Relaxed structures: Cs2LuAgBr6

One point defect at a time was put into Cs2LuAgBr6: Cs vacancy; O interstitial. The perfect cell has 30 atoms. Its lattice was held, and the atoms relaxed.

Cs2LuAgBr6 (Fm-3m), relaxed in r2SCAN (VASP):
{"group": "Fm-3m", "cell": {"a": 11.178}, "sites": [["Ag", "4a", 0, 0, 0], ["Br", "24e", 0, 0, 0.255], ["Cs", "8c", 0.25, 0.25, 0.25], ["Lu", "4b", 0, 0, 0.5]]}

A neutral Cs vacancy in Cs2LuAgBr6 (Fm-3m), 30-atom cell, spin-polarized, relaxed in r2SCAN (VASP):
29
Lattice="0 -5.5888 -5.5888 0 -5.5888 5.5888 -16.7665 -5.5888 0" pbc="T T T"
Br -5.588 -5.569 -2.865
Br -11.064 -11.234 -2.841
Cs -8.451 -8.373 -2.794
Cs -2.809 -8.389 -2.812
Br -0.108 -5.669 -2.751
Br -11.026 -14.006 -0.055
Br -0.154 -8.358 -0.056
Lu -16.737 -11.205 -0.003
Br -14.05 -11.244 0.011
Ag -11.262 -11.161 -0.004
Lu -5.592 -11.179 -0.022
Br -2.855 -11.225 -0.011
Br -8.327 -11.133 -0.01
Br -5.547 -8.438 -0.03
Ag -16.682 -5.613 -0.007
Lu -11.209 -5.571 -0.001
Br -8.386 -5.622 -0.003
Ag -5.59 -5.591 -0.02
Br -2.793 -5.561 -0.008
Br -13.895 -5.527 0.013
Br -5.633 -2.742 0.01
Br -11.105 -8.324 0.055
Br -0.076 -2.861 0.055
Br -0.117 -5.539 2.746
Br -11.069 -11.106 2.84
Cs -13.972 -8.387 2.781
Cs -8.371 -8.381 2.784
Cs -2.727 -8.396 2.794
Br -5.588 -5.609 2.83

A neutral Cs vacancy in Cs2LuAgBr6 (Fm-3m), 30-atom cell, spin-polarized, relaxed in PBEsol (VASP):
29
Lattice="0 -5.5076 -5.5076 0 -5.5076 5.5076 -16.5229 -5.5076 0" pbc="T T T"
Br -10.89 -11.075 -2.786
Cs -8.331 -8.257 -2.755
Cs -2.77 -8.267 -2.775
Br -5.51 -5.496 -2.796
Br -0.119 -5.578 -2.732
Br -10.847 -13.791 -0.072
Br -0.172 -8.244 -0.072
Br -13.831 -11.085 0.011
Br -2.794 -11.077 -0.005
Lu -16.498 -11.029 -0.007
Ag -11.097 -11.01 -0.008
Br -8.225 -10.962 -0.007
Lu -5.51 -11.019 -0.006
Br -5.452 -8.301 -0.018
Br -8.252 -5.557 -0.006
Ag -16.443 -5.519 -0.01
Lu -11.041 -5.499 -0.006
Ag -5.508 -5.511 -0.007
Br -2.765 -5.46 -0.013
Br -13.708 -5.443 0.009
Br -5.57 -2.721 0.013
Br -10.938 -8.228 0.067
Br -0.077 -2.792 0.062
Cs -13.77 -8.263 2.736
Cs -8.248 -8.262 2.737
Br -0.129 -5.449 2.72
Br -10.893 -10.951 2.777
Cs -2.684 -8.27 2.754
Br -5.505 -5.526 2.784

A neutral O interstitial in Cs2LuAgBr6 (Fm-3m), 30-atom cell, relaxed in r2SCAN (VASP):
31
Lattice="0 -5.5888 -5.5888 0 -5.5888 5.5888 -16.7665 -5.5888 0" pbc="T T T"
Br -5.431 -5.556 -2.906
Cs -8.29 -8.504 -2.836
Cs -2.782 -8.359 -2.824
Cs -14.029 -8.212 -2.678
Br -0.041 -5.581 -2.748
Br -11.704 -11.304 -2.256
Br -8.335 -5.424 -0.315
Br -11.071 -8.234 -0.17
Br -14.006 -11.11 -0.051
Br -2.751 -11.079 -0.103
Br -5.584 -8.418 -0.061
Br -16.689 -13.902 0.021
Lu -16.752 -11.17 -0.027
Br -8.222 -11.249 -0.041
Lu -5.48 -11.153 -0.038
Ag -16.645 -5.576 -0.01
Ag -5.556 -5.559 -0.045
Br -2.708 -5.642 0.033
Br -0.048 -2.839 -0.009
Br -5.414 -2.708 -0.037
Br -13.83 -5.62 0.215
Lu -11.038 -5.514 0.162
Ag -10.936 -11.125 0.406
Br -11.242 -13.978 0.535
O -10.299 -5.717 2.15
Br -16.709 -11.158 2.725
Cs -8.371 -8.211 2.656
Cs -14.177 -8.438 2.803
Cs -2.773 -8.372 2.762
Br -5.54 -5.58 2.804
Br -11.322 -10.672 2.994

A neutral O interstitial in Cs2LuAgBr6 (Fm-3m), 30-atom cell, relaxed in PBEsol (VASP):
31
Lattice="0 -5.5076 -5.5076 0 -5.5076 5.5076 -16.5229 -5.5076 0" pbc="T T T"
Cs -8.157 -8.415 -2.8
Cs -2.745 -8.245 -2.78
Br -5.293 -5.491 -2.842
Br -0.098 -5.503 -2.731
Cs -13.811 -8.068 -2.632
Br -11.585 -11.128 -2.161
Br -8.203 -5.33 -0.364
Br -10.884 -8.124 -0.237
Br -13.784 -10.932 -0.102
Br -2.677 -10.91 -0.147
Br -5.509 -8.295 -0.054
Br -16.435 -13.712 0.031
Br -8.096 -11.122 -0.027
Lu -16.52 -11.003 -0.035
Lu -5.38 -11.012 -0.031
Ag -16.382 -5.491 -0.018
Ag -5.49 -5.498 -0.036
Br -0.061 -2.777 -0.022
Br -5.3 -2.703 -0.031
Br -2.689 -5.57 0.075
Br -13.639 -5.551 0.247
Lu -10.87 -5.437 0.17
Ag -10.738 -10.961 0.432
Br -11.08 -13.756 0.564
O -10.178 -5.666 2.146
Cs -8.274 -8.083 2.595
Br -16.421 -10.984 2.691
Cs -2.736 -8.248 2.716
Cs -14.014 -8.275 2.752
Br -5.476 -5.515 2.75
Br -11.218 -10.438 2.941
